Relaxed structures from a DFT study of Rh on Si's site paired with one Si vacancy in RhSi (P213)

They can include metastable forms and reference structures, such as a clean host or a free molecule. Learned potentials proposed many of the starting structures, and made any amorphous part.

A periodic cell (Rh65Si62), relaxed in r2SCAN:
127
Lattice="9.3657 9.3657 0 9.3657 0 9.3657 9.3657 -9.3657 0" pbc="T T T"
Rh 10.039 -8.741 0.565
Rh 5.373 -3.956 0.698
Rh 10.061 -3.965 0.703
Rh 14.779 -3.964 0.71
Si 6.261 -1.581 0.743
Si 15.664 -1.598 0.75
Rh 5.338 0.718 0.716
Rh 10.061 0.706 0.703
Rh 14.766 0.713 0.717
Si 10.963 3.084 0.722
Si 15.613 3.105 0.7
Rh 10.08 5.382 0.7
Si 10.985 7.747 0.733
Si 10.961 -1.618 0.759
Si 6.262 3.079 0.75
Si 10.917 -6.348 0.907
Rh 8.521 -6.212 1.509
Rh 13.344 -6.308 1.598
Si 7.73 -3.914 1.586
Rh 3.955 -1.643 1.633
Rh 8.634 -1.624 1.633
Rh 13.35 -1.634 1.639
Rh 18.036 -1.636 1.626
Si 12.452 0.738 1.604
Si 7.736 0.753 1.598
Rh 8.669 3.043 1.62
Rh 13.33 3.057 1.618
Si 7.775 5.438 1.6
Si 12.441 5.421 1.595
Si 12.508 -3.974 1.664
Si 2.958 0.802 1.67
Si 17.236 0.792 1.66
Rh 15.745 -5.35 3.025
Rh 6.306 -0.687 3.049
Rh 10.986 -0.688 3.032
Rh 15.692 -0.697 3.028
Rh 19.482 1.647 3.032
Rh 11.052 -5.251 3.053
Si 10.103 -3.059 3.085
Si 14.75 -3.123 3.123
Rh 20.377 -0.852 3.098
Si 10.099 1.609 3.078
Si 14.764 1.598 3.072
Si 5.405 1.686 3.108
Rh 10.992 3.975 3.051
Rh 15.656 3.989 3.054
Si 10.101 6.266 3.092
Si 14.793 6.29 3.077
Si 8.612 -0.733 3.938
Si 13.316 -0.732 3.931
Si 18.052 -0.63 3.914
Si 18.083 3.812 3.877
Si 13.311 3.938 3.941
Si 8.622 3.955 3.94
Si 13.327 8.604 3.944
Rh 12.563 -7.831 4.003
Rh 7.729 -3.046 3.971
Rh 12.393 -2.965 4.03
Rh 17.114 -3.002 3.975
Rh 7.729 1.642 3.969
Rh 12.416 1.639 3.974
Rh 16.985 1.651 4.036
Rh 12.449 6.288 3.993
Si 20.396 3.045 5.282
Rh 14.784 -8.683 5.422
Si 15.585 -6.236 5.354
Rh 10.046 -3.984 5.373
Rh 14.775 -3.951 5.383
Rh 19.443 -3.972 5.403
Si 10.951 -1.602 5.416
Si 15.658 -1.591 5.418
Rh 10.071 0.715 5.388
Rh 14.734 0.688 5.396
Si 10.962 3.085 5.429
Si 15.645 3.106 5.437
Rh 14.761 5.392 5.402
Si 15.659 7.757 5.424
Si 20.335 -1.623 5.455
Rh 19.508 0.687 5.519
Si 12.487 -4.034 6.183
Rh 18.008 -6.303 6.295
Si 17.12 -3.925 6.269
Rh 22.716 -1.658 6.341
Rh 8.651 -1.634 6.309
Rh 13.359 -1.646 6.331
Rh 18.024 -1.617 6.329
Si 12.446 0.75 6.289
Si 17.136 0.728 6.298
Si 21.845 0.734 6.305
Si 7.761 0.751 6.276
Rh 18.042 3.028 6.302
Rh 13.338 3.053 6.327
Si 12.447 5.412 6.309
Si 17.138 5.402 6.268
Rh 13.388 -6.358 6.36
Rh 15.675 -5.364 7.707
Rh 20.357 -5.397 7.738
Rh 11.027 -0.72 7.693
Rh 15.664 -0.693 7.745
Rh 25.043 -0.724 7.742
Si 10.101 1.612 7.727
Rh 15.682 3.966 7.738
Rh 20.367 3.957 7.686
Si 19.482 6.26 7.731
Si 14.774 -3.081 7.754
Si 19.469 -3.086 7.782
Rh 20.383 -0.748 7.768
Si 14.766 1.601 7.782
Si 19.485 1.601 7.775
Si 24.16 1.598 7.769
Si 14.794 6.273 7.779
Rh 17.077 -7.733 8.62
Si 17.972 -5.396 8.594
Rh 12.397 -3.074 8.633
Rh 17.079 -3.029 8.646
Si 13.284 -0.742 8.641
Si 17.984 -0.736 8.632
Si 18.006 3.932 8.602
Si 22.663 3.945 8.603
Rh 17.112 6.301 8.642
Si 17.962 8.608 8.602
Rh 21.786 -3.07 8.691
Si 22.684 -0.756 8.651
Rh 12.378 1.647 8.665
Rh 17.088 1.635 8.661
Rh 21.774 1.618 8.681
Si 13.288 3.935 8.658

A periodic cell (Rh65Si62), relaxed in r2SCAN:
127
Lattice="9.3657 9.3657 0 9.3657 0 9.3657 9.3657 -9.3657 0" pbc="T T T"
Rh 10.033 -8.759 0.567
Rh 10.068 -3.963 0.689
Rh 14.773 -3.965 0.717
Rh 5.359 -3.945 0.686
Si 6.249 -1.588 0.748
Si 10.964 -1.605 0.747
Si 15.675 -1.585 0.746
Rh 5.357 0.718 0.723
Rh 10.078 0.717 0.715
Rh 14.766 0.715 0.72
Si 10.963 3.085 0.721
Si 15.609 3.117 0.71
Rh 10.078 5.381 0.697
Si 6.268 3.066 0.754
Si 10.993 7.748 0.766
Si 10.899 -6.387 0.887
Rh 8.518 -6.184 1.518
Si 7.712 -3.898 1.583
Si 12.465 -3.931 1.58
Rh 3.947 -1.622 1.597
Rh 8.661 -1.637 1.621
Rh 13.352 -1.629 1.636
Rh 18.036 -1.646 1.627
Si 7.758 0.749 1.593
Si 12.454 0.745 1.6
Rh 8.646 3.054 1.622
Rh 13.325 3.061 1.612
Si 7.77 5.43 1.605
Si 12.446 5.456 1.618
Rh 13.341 -6.318 1.658
Si 2.995 0.716 1.737
Si 17.246 0.805 1.67
Rh 15.683 -5.39 3.05
Rh 11.072 -5.256 3.026
Rh 6.379 -0.678 3.025
Rh 10.999 -0.705 3.048
Rh 15.706 -0.685 3.034
Rh 19.442 1.633 3.029
Rh 10.98 3.958 3.037
Rh 15.63 4.03 3.048
Si 10.097 -3.052 3.084
Si 14.813 -3.063 3.086
Rh 20.333 -0.836 3.118
Si 5.392 1.527 3.119
Si 10.1 1.606 3.08
Si 14.756 1.614 3.07
Si 10.126 6.267 3.097
Si 14.727 6.388 3.126
Si 8.624 -0.748 3.944
Si 13.317 -0.734 3.935
Si 18.056 -0.623 3.918
Si 13.299 3.95 3.936
Si 18.038 3.852 3.879
Si 8.621 3.958 3.934
Rh 12.53 -7.752 4.026
Si 13.326 -5.445 3.963
Rh 7.733 -3.055 3.973
Rh 12.425 -3.02 4.005
Rh 17.121 -3.013 3.969
Rh 7.736 1.644 3.977
Rh 12.417 1.641 3.972
Rh 16.958 1.678 4.041
Rh 12.432 6.249 4.001
Si 20.301 3.014 5.299
Rh 14.803 -8.664 5.426
Si 15.654 -6.284 5.416
Rh 10.057 -3.994 5.372
Rh 14.776 -3.958 5.378
Rh 19.443 -3.991 5.397
Si 10.955 -1.609 5.417
Si 15.676 -1.582 5.424
Si 20.425 -1.592 5.417
Rh 10.073 0.712 5.391
Rh 14.725 0.682 5.396
Si 10.968 3.081 5.431
Si 15.627 3.117 5.436
Rh 14.754 5.393 5.409
Si 15.596 7.793 5.364
Rh 19.505 0.696 5.523
Rh 13.364 -6.323 6.314
Rh 18.018 -6.303 6.309
Si 12.452 -3.964 6.265
Si 17.139 -3.918 6.276
Rh 8.65 -1.646 6.302
Rh 13.351 -1.641 6.325
Rh 18.053 -1.616 6.313
Si 7.771 0.739 6.283
Si 17.138 0.723 6.289
Si 21.889 0.683 6.257
Si 12.442 0.752 6.297
Rh 13.337 3.04 6.335
Rh 18.014 3.033 6.312
Si 12.45 5.416 6.293
Si 17.124 5.41 6.265
Rh 22.75 -1.666 6.385
Rh 15.671 -5.371 7.712
Rh 20.369 -5.404 7.742
Rh 11.03 -0.716 7.695
Rh 15.673 -0.694 7.741
Rh 25.054 -0.709 7.737
Si 10.11 1.609 7.74
Rh 20.356 3.946 7.685
Si 19.472 6.263 7.738
Si 14.784 -3.07 7.757
Si 19.476 -3.085 7.758
Rh 20.386 -0.737 7.762
Si 14.768 1.597 7.79
Si 19.485 1.598 7.776
Si 24.157 1.6 7.763
Rh 15.672 3.963 7.751
Si 14.799 6.274 7.776
Rh 17.077 -7.725 8.637
Si 17.974 -5.389 8.593
Rh 12.392 -3.074 8.627
Rh 17.087 -3.022 8.638
Si 17.999 -0.737 8.621
Si 22.687 -0.74 8.64
Si 17.995 3.933 8.61
Si 22.66 3.947 8.608
Rh 17.104 6.299 8.642
Si 17.963 8.601 8.602
Rh 21.779 -3.061 8.676
Si 13.286 -0.742 8.651
Rh 12.388 1.642 8.706
Rh 17.099 1.625 8.66
Rh 21.785 1.623 8.654
Si 13.291 3.927 8.658

A periodic cell (Rh65Si62), relaxed in r2SCAN:
127
Lattice="9.3657 9.3657 0 9.3657 0 9.3657 9.3657 -9.3657 0" pbc="T T T"
Rh 10.042 -8.765 0.531
Rh 10.047 -3.983 0.64
Rh 5.375 -3.961 0.695
Rh 14.738 -3.97 0.733
Si 6.268 -1.595 0.742
Rh 5.336 0.708 0.731
Rh 10.06 0.713 0.702
Rh 14.77 0.717 0.717
Si 10.959 3.08 0.724
Si 15.625 3.109 0.712
Rh 10.076 5.382 0.696
Si 10.988 7.744 0.723
Si 10.915 -1.658 0.811
Si 15.665 -1.587 0.75
Si 6.257 3.079 0.754
Si 10.899 -6.358 0.886
Rh 8.537 -6.196 1.529
Si 7.796 -3.875 1.632
Si 12.369 -3.873 1.632
Rh 3.954 -1.646 1.632
Rh 8.635 -1.617 1.617
Rh 13.358 -1.622 1.639
Rh 18.05 -1.634 1.63
Si 7.752 0.74 1.606
Si 12.458 0.745 1.598
Rh 8.649 3.056 1.63
Rh 13.326 3.057 1.614
Si 7.761 5.435 1.606
Si 12.444 5.416 1.593
Rh 13.333 -6.324 1.664
Si 2.939 0.769 1.669
Si 17.266 0.811 1.67
Rh 11.077 -5.293 3.031
Rh 6.322 -0.707 3.042
Rh 15.724 -0.669 3.029
Rh 11.026 -0.647 3.009
Rh 19.464 1.594 3.009
Rh 10.99 3.97 3.046
Rh 15.644 4.006 3.039
Rh 15.688 -5.385 3.055
Si 14.801 -3.059 3.091
Rh 20.392 -0.875 3.117
Si 5.438 1.595 3.087
Si 10.1 1.601 3.08
Si 14.776 1.614 3.072
Si 10.103 6.257 3.087
Si 14.788 6.283 3.078
Si 8.687 -0.817 3.894
Si 13.31 -0.744 3.933
Si 18.058 -0.601 3.908
Si 13.314 3.934 3.938
Si 8.62 3.955 3.938
Si 18.078 3.953 3.851
Si 13.335 8.595 3.946
Rh 12.553 -7.791 4.013
Si 13.3 -5.405 3.957
Rh 7.678 -3.029 3.995
Rh 12.464 -3.025 4
Rh 17.119 -3.004 3.963
Rh 7.739 1.629 3.973
Rh 12.425 1.656 3.985
Rh 16.989 1.722 4.042
Rh 12.455 6.277 3.995
Si 10.904 -1.669 5.309
Si 20.284 3.04 5.298
Rh 14.792 -8.679 5.425
Si 15.657 -6.283 5.417
Rh 10.052 -4 5.415
Rh 14.791 -3.966 5.386
Rh 19.441 -3.975 5.401
Si 15.675 -1.575 5.417
Rh 10.064 0.701 5.376
Rh 14.741 0.687 5.385
Si 10.963 3.076 5.425
Si 15.643 3.116 5.449
Rh 14.741 5.376 5.418
Si 15.656 7.75 5.429
Si 20.337 -1.623 5.462
Rh 19.495 0.691 5.522
Si 12.434 -3.957 6.236
Rh 13.358 -6.319 6.302
Rh 18.017 -6.299 6.302
Si 17.132 -3.917 6.276
Rh 13.374 -1.654 6.315
Rh 8.647 -1.647 6.312
Rh 18.023 -1.607 6.326
Rh 22.715 -1.648 6.331
Si 7.778 0.733 6.279
Si 12.447 0.735 6.275
Si 17.125 0.742 6.29
Si 21.841 0.734 6.31
Rh 13.347 3.036 6.338
Rh 18.025 3.034 6.342
Si 12.448 5.409 6.307
Si 17.141 5.405 6.269
Rh 11.038 -0.734 7.648
Rh 15.671 -5.378 7.717
Rh 20.376 -5.408 7.721
Rh 15.666 -0.688 7.749
Rh 25.037 -0.722 7.742
Si 10.113 1.596 7.708
Rh 20.372 3.942 7.705
Si 19.478 6.257 7.728
Si 14.785 -3.077 7.758
Si 19.471 -3.083 7.77
Rh 20.383 -0.744 7.771
Si 14.766 1.598 7.792
Si 19.483 1.601 7.785
Si 24.159 1.602 7.768
Rh 15.672 3.976 7.759
Si 14.782 6.273 7.791
Rh 17.08 -7.728 8.628
Si 17.969 -5.4 8.597
Rh 12.404 -3.068 8.633
Rh 17.08 -3.024 8.646
Si 13.284 -0.744 8.627
Si 17.989 -0.738 8.637
Si 17.992 3.935 8.623
Si 22.668 3.943 8.605
Si 17.958 8.602 8.588
Rh 21.783 -3.05 8.668
Si 22.68 -0.748 8.651
Rh 12.384 1.648 8.681
Rh 17.081 1.63 8.678
Rh 21.792 1.623 8.66
Si 13.284 3.937 8.663
Rh 17.093 6.303 8.664

A periodic cell (Rh65Si62), relaxed in r2SCAN:
127
Lattice="9.3657 9.3657 0 9.3657 0 9.3657 9.3657 -9.3657 0" pbc="T T T"
Rh 10.057 -8.742 0.58
Rh 5.367 -3.974 0.678
Rh 10.073 -3.953 0.695
Rh 14.765 -3.959 0.703
Si 6.256 -1.588 0.747
Si 15.668 -1.586 0.743
Rh 5.293 0.689 0.686
Rh 10.038 0.713 0.728
Rh 14.759 0.714 0.709
Si 10.95 3.082 0.727
Si 15.616 3.102 0.693
Rh 10.082 5.387 0.699
Si 10.993 7.75 0.741
Si 10.948 -1.599 0.756
Si 6.229 3.02 0.812
Si 10.905 -6.36 0.87
Rh 8.531 -6.195 1.505
Rh 13.338 -6.294 1.633
Si 7.726 -3.913 1.58
Si 12.47 -3.929 1.576
Rh 3.957 -1.663 1.629
Rh 8.632 -1.637 1.637
Rh 13.345 -1.625 1.636
Rh 18.045 -1.629 1.629
Si 12.437 0.741 1.601
Rh 8.655 3.062 1.629
Rh 13.326 3.054 1.615
Si 7.778 5.444 1.603
Si 12.443 5.419 1.596
Si 3.017 0.82 1.715
Si 7.645 0.793 1.661
Si 17.26 0.807 1.675
Rh 11.091 -5.261 3.02
Rh 15.72 -5.319 3.015
Rh 6.311 -0.761 3.042
Rh 10.989 -0.707 3.047
Rh 15.702 -0.679 3.022
Rh 10.999 3.984 3.048
Rh 15.651 3.999 3.043
Si 10.097 -3.056 3.086
Si 14.812 -3.055 3.085
Rh 20.401 -0.834 3.1
Si 10.086 1.604 3.085
Si 14.745 1.602 3.07
Rh 19.41 1.624 3.067
Si 10.118 6.279 3.09
Si 14.795 6.292 3.083
Si 13.392 -5.477 3.911
Si 8.591 -0.728 3.934
Si 13.307 -0.734 3.932
Si 18.062 -0.596 3.904
Si 18.064 3.808 3.874
Si 8.617 3.949 3.937
Si 13.307 3.947 3.938
Si 13.379 8.687 3.901
Rh 12.536 -7.739 4.016
Rh 7.746 -3.066 3.987
Rh 12.425 -3.018 4.006
Rh 17.128 -2.972 3.982
Rh 7.786 1.641 3.972
Rh 12.406 1.642 3.968
Rh 12.46 6.314 3.996
Rh 16.932 1.67 4.069
Si 15.608 -6.341 5.32
Si 20.306 2.998 5.294
Rh 10.057 -4.011 5.366
Rh 14.771 -3.963 5.367
Rh 19.444 -3.972 5.387
Si 10.955 -1.612 5.416
Si 15.664 -1.581 5.424
Rh 10.084 0.701 5.402
Rh 14.707 0.673 5.4
Si 10.966 3.087 5.425
Si 15.622 3.116 5.449
Rh 14.76 5.395 5.406
Si 15.653 7.781 5.407
Rh 14.777 -8.674 5.469
Si 20.348 -1.616 5.454
Rh 19.49 0.674 5.544
Rh 13.344 -6.317 6.31
Rh 18.031 -6.305 6.303
Si 12.449 -3.973 6.253
Si 17.129 -3.933 6.262
Rh 8.662 -1.645 6.31
Rh 13.348 -1.647 6.328
Rh 18.032 -1.624 6.342
Rh 22.725 -1.641 6.344
Si 17.125 0.719 6.306
Si 21.847 0.742 6.305
Si 7.762 0.752 6.256
Si 12.434 0.755 6.295
Rh 18.02 3.021 6.32
Rh 13.332 3.054 6.324
Si 12.449 5.423 6.294
Si 17.137 5.398 6.274
Rh 15.671 -5.392 7.678
Rh 20.364 -5.386 7.734
Si 14.784 -3.091 7.744
Rh 11.03 -0.72 7.706
Rh 15.671 -0.7 7.74
Rh 25.059 -0.728 7.743
Si 10.104 1.608 7.734
Rh 20.35 3.948 7.692
Si 19.474 6.255 7.738
Si 19.465 -3.084 7.771
Rh 20.377 -0.736 7.775
Si 14.761 1.599 7.795
Si 19.463 1.597 7.801
Si 24.16 1.6 7.756
Rh 15.676 3.961 7.755
Si 14.803 6.278 7.77
Rh 17.086 -7.737 8.63
Si 17.965 -5.391 8.584
Rh 12.4 -3.076 8.63
Rh 17.074 -3.038 8.643
Si 13.284 -0.748 8.64
Si 22.686 -0.738 8.64
Si 17.987 3.927 8.624
Si 22.662 3.938 8.596
Rh 17.11 6.299 8.649
Si 17.971 8.609 8.607
Rh 21.787 -3.047 8.662
Si 17.974 -0.736 8.651
Rh 17.074 1.628 8.682
Rh 21.773 1.627 8.67
Rh 12.38 1.669 8.679
Si 13.296 3.941 8.65

A periodic cell (Rh65Si62), relaxed in r2SCAN:
127
Lattice="9.3657 9.3657 0 9.3657 0 9.3657 9.3657 -9.3657 0" pbc="T T T"
Rh 9.951 -8.799 0.571
Rh 5.38 -3.991 0.663
Rh 14.781 -3.951 0.699
Rh 10.072 -3.898 0.696
Si 6.27 -1.591 0.742
Si 15.653 -1.597 0.743
Rh 5.435 0.706 0.717
Rh 10.075 0.707 0.719
Rh 14.745 0.698 0.714
Si 6.324 3.09 0.738
Si 10.961 3.086 0.726
Si 15.625 3.098 0.715
Rh 10.075 5.387 0.693
Si 10.956 -1.614 0.759
Si 11.014 7.775 0.768
Rh 8.495 -6.22 1.501
Si 12.418 -3.985 1.539
Si 7.751 -3.933 1.574
Rh 13.331 -1.657 1.641
Rh 18.017 -1.659 1.641
Rh 8.633 -1.616 1.644
Si 7.749 0.742 1.595
Si 12.438 0.73 1.605
Rh 13.319 3.049 1.613
Rh 8.663 3.05 1.63
Si 7.773 5.439 1.598
Si 12.443 5.407 1.588
Si 11.608 -7.558 1.655
Rh 13.477 -6.266 1.677
Rh 4.007 -1.728 1.657
Si 17.211 0.805 1.683
Rh 11.109 -5.349 3.013
Rh 15.683 -0.683 3.029
Si 5.416 1.564 3.048
Rh 10.989 3.98 3.047
Rh 15.625 4.007 3.047
Rh 15.735 -5.337 3.067
Si 10.107 -3.115 3.059
Si 14.8 -3.061 3.087
Rh 20.397 -0.824 3.062
Rh 6.315 -0.722 3.062
Rh 10.991 -0.719 3.058
Si 10.091 1.596 3.087
Si 14.7 1.589 3.077
Rh 19.253 1.566 3.132
Si 10.115 6.295 3.08
Si 14.796 6.271 3.087
Si 18.078 3.781 3.841
Si 8.621 -0.754 3.945
Si 13.288 -0.758 3.944
Si 18.028 -0.602 3.91
Si 13.3 3.937 3.945
Si 8.631 3.951 3.943
Si 13.287 8.66 3.869
Rh 12.484 -7.708 4.003
Si 13.352 -5.391 3.965
Rh 7.74 -3.072 3.967
Rh 12.405 -3.04 4.004
Rh 17.108 -2.976 3.987
Rh 7.721 1.63 3.963
Rh 12.389 1.64 3.979
Rh 12.436 6.29 3.991
Rh 16.827 1.686 4.118
Si 20.292 3.025 5.335
Rh 14.758 -8.662 5.388
Si 15.664 -6.273 5.416
Rh 10.05 -4.013 5.358
Rh 19.421 -3.961 5.368
Rh 14.774 -3.945 5.394
Si 10.954 -1.614 5.429
Si 15.648 -1.58 5.442
Si 20.342 -1.609 5.428
Rh 14.652 0.639 5.412
Rh 10.056 0.71 5.402
Si 10.953 3.084 5.423
Rh 14.752 5.41 5.417
Si 15.647 7.76 5.407
Si 15.588 3.137 5.461
Rh 19.502 0.681 5.56
Rh 13.37 -6.31 6.318
Rh 18.024 -6.306 6.303
Si 12.443 -3.955 6.274
Si 17.139 -3.916 6.284
Rh 8.65 -1.65 6.298
Rh 18.035 -1.612 6.326
Rh 22.707 -1.625 6.309
Si 7.761 0.748 6.279
Si 17.118 0.717 6.304
Si 21.842 0.742 6.3
Si 12.408 0.756 6.324
Rh 13.33 3.041 6.338
Rh 18.02 3.03 6.311
Si 12.447 5.429 6.285
Si 17.133 5.395 6.26
Rh 13.329 -1.649 6.373
Rh 15.705 -5.377 7.71
Rh 20.381 -5.349 7.671
Rh 11.015 -0.712 7.714
Rh 15.672 -0.69 7.744
Rh 25.028 -0.715 7.719
Rh 20.353 3.955 7.69
Si 19.475 6.269 7.739
Si 14.791 -3.07 7.767
Si 19.466 -3.079 7.773
Rh 20.38 -0.744 7.772
Si 14.746 1.594 7.816
Si 19.477 1.603 7.794
Si 24.157 1.608 7.763
Si 10.131 1.664 7.803
Rh 15.665 3.973 7.75
Si 14.783 6.283 7.766
Rh 17.066 -7.735 8.624
Si 18.046 -5.417 8.625
Rh 12.393 -3.068 8.646
Rh 17.09 -3.019 8.65
Rh 21.794 -3.046 8.649
Si 17.99 -0.737 8.633
Si 22.681 -0.748 8.635
Rh 17.111 1.637 8.646
Si 17.995 3.94 8.607
Si 22.668 3.945 8.602
Rh 17.1 6.296 8.631
Si 17.933 8.585 8.575
Si 13.256 -0.7 8.734
Rh 21.783 1.63 8.659
Rh 12.393 1.664 8.686
Si 13.243 3.916 8.681

A periodic cell (Rh65Si62), relaxed in r2SCAN:
127
Lattice="9.3657 9.3657 0 9.3657 0 9.3657 9.3657 -9.3657 0" pbc="T T T"
Rh 10.022 -8.664 0.677
Rh 5.389 -3.951 0.701
Rh 10.108 -3.981 0.75
Rh 14.722 -3.987 0.737
Si 6.277 -1.59 0.733
Si 10.978 -1.59 0.746
Rh 5.368 0.71 0.709
Rh 10.044 0.731 0.695
Rh 14.773 0.717 0.71
Si 6.246 3.077 0.744
Si 10.95 3.091 0.737
Si 15.612 3.109 0.695
Rh 10.072 5.377 0.704
Si 10.961 7.769 0.749
Si 15.646 -1.621 0.752
Si 10.937 -6.268 0.911
Rh 8.531 -6.22 1.491
Rh 13.299 -6.362 1.569
Si 7.761 -3.924 1.585
Rh 3.962 -1.655 1.625
Rh 18.031 -1.658 1.637
Rh 8.648 -1.61 1.604
Rh 13.348 -1.621 1.637
Si 2.984 0.753 1.615
Si 7.74 0.76 1.595
Si 12.466 0.756 1.6
Si 17.174 0.781 1.628
Rh 8.625 3.069 1.629
Rh 13.335 3.067 1.62
Si 7.731 5.424 1.606
Si 12.437 5.419 1.588
Si 12.371 -4.046 1.803
Si 10.153 -3.041 3.008
Rh 15.689 -0.7 3.033
Rh 10.98 -0.611 2.992
Rh 10.43 -7.055 3.131
Rh 15.653 -5.388 3.052
Si 14.73 -3.116 3.103
Rh 20.364 -0.753 3.064
Rh 6.339 -0.719 3.052
Si 5.415 1.628 3.107
Si 10.082 1.642 3.088
Si 14.803 1.618 3.071
Rh 10.982 3.977 3.054
Rh 15.665 3.977 3.059
Si 10.107 6.292 3.092
Si 14.813 6.281 3.075
Si 18.058 3.851 3.849
Si 8.64 -0.732 3.928
Si 18.043 -0.667 3.903
Si 13.336 -0.649 3.915
Si 13.313 3.95 3.945
Si 8.59 3.965 3.939
Rh 12.611 -8.038 3.989
Rh 12.624 -5.398 3.963
Rh 7.767 -3.053 3.958
Rh 17.091 -3.03 3.962
Rh 12.319 -2.792 3.994
Rh 7.729 1.644 3.974
Rh 12.423 1.656 3.982
Rh 17.098 1.651 3.962
Rh 12.431 6.286 3.99
Si 13.405 8.49 3.955
Rh 10.102 -4.09 5.211
Si 15.584 -6.251 5.383
Rh 19.438 -3.964 5.392
Rh 14.75 -3.931 5.38
Si 15.647 -1.594 5.418
Si 20.328 -1.602 5.423
Rh 10.065 0.73 5.407
Rh 14.785 0.729 5.388
Si 20.413 2.963 5.397
Si 10.957 3.096 5.428
Si 15.677 3.099 5.421
Rh 14.786 5.393 5.397
Si 15.695 7.731 5.441
Rh 14.822 -8.718 5.456
Si 10.968 -1.539 5.458
Rh 19.468 0.695 5.45
Si 12.462 -4.029 6.107
Rh 18.006 -6.291 6.301
Si 17.11 -3.917 6.267
Rh 8.704 -1.669 6.313
Rh 22.724 -1.674 6.344
Rh 18.02 -1.621 6.31
Si 17.145 0.745 6.277
Si 21.839 0.697 6.319
Si 7.774 0.751 6.29
Si 12.456 0.755 6.29
Rh 13.344 3.059 6.319
Rh 18.044 3.05 6.323
Si 12.451 5.41 6.306
Si 17.178 5.389 6.253
Rh 13.395 -6.412 6.429
Rh 13.357 -1.613 6.351
Rh 15.679 -5.352 7.713
Rh 20.356 -5.386 7.736
Si 14.775 -3.073 7.749
Rh 10.996 -0.702 7.743
Rh 15.681 -0.689 7.733
Rh 20.376 -0.732 7.747
Rh 15.668 3.972 7.743
Rh 20.375 4.002 7.676
Si 19.47 -3.085 7.766
Rh 25.068 -0.752 7.755
Si 10.094 1.63 7.781
Si 14.774 1.608 7.777
Si 19.487 1.599 7.757
Si 24.179 1.568 7.776
Si 14.779 6.26 7.798
Si 19.483 6.264 7.75
Rh 17.092 -7.739 8.622
Si 17.975 -5.383 8.596
Rh 12.391 -3.06 8.644
Rh 17.106 -3.029 8.647
Si 13.294 -0.736 8.641
Si 17.992 -0.728 8.612
Rh 12.385 1.632 8.649
Rh 17.092 1.643 8.648
Si 13.284 3.935 8.642
Si 17.99 3.947 8.608
Si 22.659 3.959 8.624
Rh 17.108 6.292 8.65
Si 17.995 8.609 8.634
Rh 21.766 -3.07 8.694
Si 22.68 -0.765 8.652
Rh 21.75 1.622 8.696
